Relaxed surfaces of MgTi (Cmme)

Miller indices refer to the conventional cell with roughly a = 4.0 Å, b = 4.1 Å, c = 9.3 Å. A slab's termination, or an adsorbate's site, needn't be the most stable one. Unless it was free, the lattice is the bulk crystal's, which may come from another functional.

A (112) slab (14 Mg and 14 Ti atoms), relaxed in PBEsol:
28
Lattice="2.8686 0 0 0.4872 10.9089 0 0 0 29.5201" pbc="T T F"
Mg 0.99 0.811 7.163
Mg 2.581 3.766 7.31
Ti 2.714 8.817 7.523
Ti 1.194 6.511 7.745
Mg 2.286 2.221 9.831
Mg 1.228 10.245 9.779
Ti 2.521 7.399 9.889
Ti 0.961 5.007 10.029
Ti 2.29 5.889 12.243
Mg 2.078 0.724 12.338
Mg 1.011 8.751 12.301
Ti 0.742 3.511 12.427
Ti 2.079 4.389 14.649
Mg 0.752 7.2 14.721
Mg 2.361 10.124 14.799
Ti 0.546 2.026 14.871
Ti 1.883 2.905 17.093
Mg 0.547 5.691 17.182
Mg 2.102 8.574 17.219
Ti 0.335 0.526 17.277
Ti 1.664 1.408 19.491
Ti 0.591 9.926 19.631
Mg 0.339 4.195 19.689
Mg 1.884 7.079 19.741
Ti 1.919 10.813 21.775
Ti 0.398 8.507 21.998
Mg 2.912 2.65 22.21
Mg 1.635 5.605 22.357

A (111) slab (12 Mg and 12 Ti atoms), relaxed in PBEsol:
24
Lattice="2.8686 0 0 0.2436 9.7208 0 0 0 30.2885" pbc="T T F"
Ti 0.733 4.92 7.659
Mg 2.144 2.139 7.795
Mg 0.747 8.534 8.311
Ti 2.134 6.047 9.537
Ti 0.596 3.761 10.149
Mg 1.923 0.993 10.561
Mg 0.688 7.992 11.336
Ti 1.975 5.145 12.101
Ti 0.45 2.888 12.824
Mg 1.826 0.174 13.414
Mg 0.492 7.07 14.108
Ti 1.818 4.305 14.761
Ti 0.319 2.054 15.527
Mg 1.89 9.01 16.181
Mg 0.312 6.185 16.874
Ti 1.688 3.472 17.464
Ti 0.163 1.214 18.188
Mg 1.693 8.088 18.952
Mg 0.214 5.366 19.728
Ti 1.542 2.598 20.139
Ti 2.873 0.312 20.752
Mg 1.634 7.546 21.977
Mg 2.863 4.22 22.493
Ti 1.404 1.439 22.63

A (010) slab (14 Mg and 14 Ti atoms), relaxed in PBEsol:
28
Lattice="3.8808 0 0 0 9.2911 0 0 0 27.3768" pbc="T T F"
Mg 0 1.34 7.048
Mg 1.94 7.951 7.048
Ti 1.94 3.67 7.658
Ti 0 5.621 7.658
Mg 1.94 1.23 9.333
Mg 0 8.061 9.333
Ti 0 3.66 9.551
Ti 1.94 5.631 9.551
Mg 0 1.229 11.542
Mg 1.94 8.062 11.542
Ti 1.94 3.677 11.621
Ti 0 5.614 11.621
Mg 1.94 1.245 13.688
Ti 0 3.675 13.688
Ti 1.94 5.616 13.688
Mg 0 8.046 13.688
Mg 0 1.229 15.835
Ti 1.94 3.677 15.756
Ti 0 5.614 15.756
Mg 1.94 8.062 15.835
Ti 0 3.66 17.826
Ti 1.94 5.631 17.826
Mg 1.94 1.23 18.044
Mg 0 8.061 18.044
Ti 1.94 3.67 19.719
Ti 0 5.621 19.719
Mg 0 1.34 20.329
Mg 1.94 7.951 20.329

A (223) slab (16 Mg and 16 Ti atoms), relaxed in PBEsol:
32
Lattice="2.8686 0 0 0.7308 20.4653 0 0 0 24.5857" pbc="T T F"
Mg 2.773 13.285 7.478
Mg 1.155 10.055 7.657
Ti 1.365 16.055 7.719
Ti 2.414 7.185 8.371
Mg 2.332 2.09 8.691
Mg 1.397 19.433 8.836
Ti 0.929 4.907 8.852
Ti 2.768 16.877 9.746
Ti 1.235 14.541 10.009
Mg 2.541 11.714 10.056
Mg 0.944 8.832 10.444
Ti 2.296 6.04 10.884
Ti 0.746 3.653 11.24
Mg 2.04 0.794 11.343
Mg 1.3 18.492 11.834
Ti 2.585 15.626 12.137
Ti 1.015 13.276 12.449
Mg 2.299 10.409 12.752
Mg 0.829 7.643 13.243
Ti 2.122 4.783 13.346
Ti 0.572 2.396 13.702
Mg 2.656 20.069 14.142
Mg 1.058 17.188 14.53
Ti 2.365 14.361 14.577
Ti 0.831 12.025 14.84
Ti 1.94 3.529 15.734
Mg 2.202 9.469 15.75
Mg 0.537 6.346 15.894
Ti 0.454 1.251 16.214
Ti 2.234 12.847 16.867
Mg 2.445 18.847 16.928
Mg 0.826 15.616 17.108

A (100) slab (14 Mg and 14 Ti atoms), relaxed in PBEsol:
28
Lattice="4.2256 0 0 0 9.2911 0 0 0 26.3423" pbc="T T F"
Mg 3.169 1.371 7.098
Mg 1.056 7.921 7.098
Ti 1.056 3.666 7.579
Ti 3.169 5.625 7.579
Mg 1.056 1.23 9.187
Mg 3.169 8.061 9.187
Ti 3.169 3.66 9.326
Ti 1.056 5.631 9.326
Mg 3.169 1.23 11.214
Ti 1.056 3.677 11.244
Ti 3.169 5.614 11.244
Mg 1.056 8.061 11.214
Mg 1.056 1.262 13.171
Ti 3.169 3.687 13.171
Ti 1.056 5.604 13.171
Mg 3.169 8.029 13.171
Mg 3.169 1.23 15.129
Ti 1.056 3.677 15.099
Ti 3.169 5.614 15.099
Mg 1.056 8.061 15.129
Ti 3.169 3.66 17.016
Ti 1.056 5.631 17.016
Mg 1.056 1.23 17.155
Mg 3.169 8.061 17.155
Ti 1.056 3.666 18.763
Ti 3.169 5.625 18.763
Mg 3.169 1.371 19.245
Mg 1.056 7.921 19.245

A (201) slab (14 Mg and 14 Ti atoms), relaxed in PBEsol:
28
Lattice="4.2256 0 0 2.1128 9.4916 0 0 0 27.4801" pbc="T T F"
Mg 1.056 2.231 7.066
Ti 3.169 4.036 8.126
Mg 3.169 8.171 8.435
Ti 5.282 5.889 8.486
Mg 3.169 1.198 8.97
Ti 1.056 3.603 9.803
Ti 3.169 5.538 10.227
Mg 5.282 7.934 10.563
Mg 1.056 0.827 11.056
Ti 3.169 3.205 11.649
Ti 5.282 5.109 12.08
Mg 3.169 7.502 12.548
Mg 3.169 0.434 13.011
Ti 1.056 2.816 13.536
Ti 3.169 4.692 13.944
Mg 5.282 7.074 14.469
Mg 1.056 0.006 14.932
Ti 3.169 2.399 15.4
Ti 1.056 4.303 15.831
Mg 3.169 6.681 16.425
Mg 5.282 9.066 16.917
Ti 1.056 1.97 17.253
Ti 3.169 3.905 17.677
Mg 5.282 6.31 18.51
Ti 3.169 1.619 18.994
Mg 3.169 8.829 19.045
Ti 1.056 3.472 19.354
Mg 3.169 5.278 20.414

A (135) slab (20 Mg and 20 Ti atoms), relaxed in PBEsol:
40
Lattice="6.1927 0 0 0.3385 11.4084 0 0 0 24.9766" pbc="T T F"
Mg 6.308 4.243 7.614
Mg 5.593 1.094 7.665
Ti 0.723 7.165 7.688
Mg 3.373 3.631 8.011
Mg 2.693 0.191 8.104
Ti 5.148 9.147 8.149
Ti 4.31 6.608 8.471
Ti 2.47 8.488 9.156
Ti 1.833 5.767 9.638
Mg 1.233 2.591 9.796
Mg 0.806 10.862 9.954
Ti 6.183 7.757 10.202
Mg 4.552 2.092 10.439
Ti 5.434 5.088 10.553
Mg 4.217 10.332 10.645
Ti 3.628 7.029 11.168
Ti 2.902 4.3 11.728
Mg 2.286 1.083 12.041
Mg 1.953 9.329 12.223
Ti 1.096 6.271 12.308
Ti 0.346 3.601 12.669
Mg 5.681 0.543 12.754
Mg 5.348 8.788 12.935
Ti 4.733 5.572 13.249
Ti 4.007 2.842 13.808
Mg 3.756 10.948 14.332
Ti 2.2 4.784 14.424
Mg 3.082 7.78 14.538
Ti 1.452 2.115 14.774
Mg 0.975 10.418 15.022
Mg 6.401 7.281 15.18
Ti 5.802 4.105 15.339
Ti 5.165 1.384 15.82
Ti 3.324 3.263 16.506
Ti 2.487 0.725 16.828
Mg 4.942 9.68 16.872
Mg 4.262 6.241 16.966
Ti 0.719 2.707 17.288
Mg 2.042 8.778 17.312
Mg 1.326 5.629 17.363

A (135) slab (30 Mg and 30 Ti atoms), relaxed in PBEsol:
60
Lattice="6.1927 0 0 0.3385 11.4084 0 0 0 30.3681" pbc="T T F"
Mg 0.188 4.429 7.524
Mg 5.628 1.306 7.592
Ti 0.748 7.371 7.687
Mg 3.49 3.704 8.105
Ti 5.077 9.227 8.168
Mg 2.825 0.308 8.274
Ti 4.342 6.679 8.495
Ti 2.522 8.566 9.229
Ti 1.831 5.86 9.617
Mg 1.214 2.73 9.711
Mg 0.756 10.956 9.796
Ti 6.173 7.822 10.219
Mg 4.64 2.082 10.53
Ti 5.446 5.111 10.563
Mg 4.308 10.302 10.82
Ti 3.639 7.05 11.225
Ti 2.915 4.322 11.696
Mg 2.222 1.214 11.914
Mg 1.825 9.461 12.07
Ti 1.085 6.267 12.287
Ti 0.356 3.565 12.716
Mg 5.782 0.512 12.848
Mg 5.434 8.696 13.117
Ti 4.74 5.515 13.311
Ti 4.014 2.803 13.838
Mg 3.646 11.09 14.05
Mg 2.902 7.89 14.2
Ti 2.186 4.739 14.386
Ti 1.452 2.041 14.904
Mg 1.067 10.349 15.07
Mg 0.375 7.089 15.298
Ti 5.844 3.989 15.464
Ti 5.109 1.291 15.982
Mg 4.732 9.548 16.168
Mg 3.988 6.349 16.318
Ti 3.282 3.227 16.53
Ti 2.556 0.515 17.057
Mg 2.2 8.743 17.251
Mg 1.514 5.518 17.52
Ti 0.747 2.465 17.652
Ti 0.357 11.172 18.081
Mg 5.809 7.978 18.298
Mg 5.074 4.816 18.454
Ti 4.381 1.708 18.672
Ti 3.995 10.389 19.143
Mg 3.326 7.137 19.548
Ti 1.85 0.919 19.806
Mg 2.656 3.949 19.838
Ti 1.461 9.617 20.149
Mg 0.685 6.482 20.572
Mg 6.082 3.3 20.657
Ti 5.465 0.17 20.751
Ti 5.112 8.873 21.139
Ti 3.292 10.759 21.874
Mg 4.471 5.722 22.094
Ti 2.558 8.211 22.2
Mg 3.806 2.326 22.263
Ti 0.693 10.068 22.681
Mg 0.915 1.601 22.844
Mg 1.668 4.724 22.776
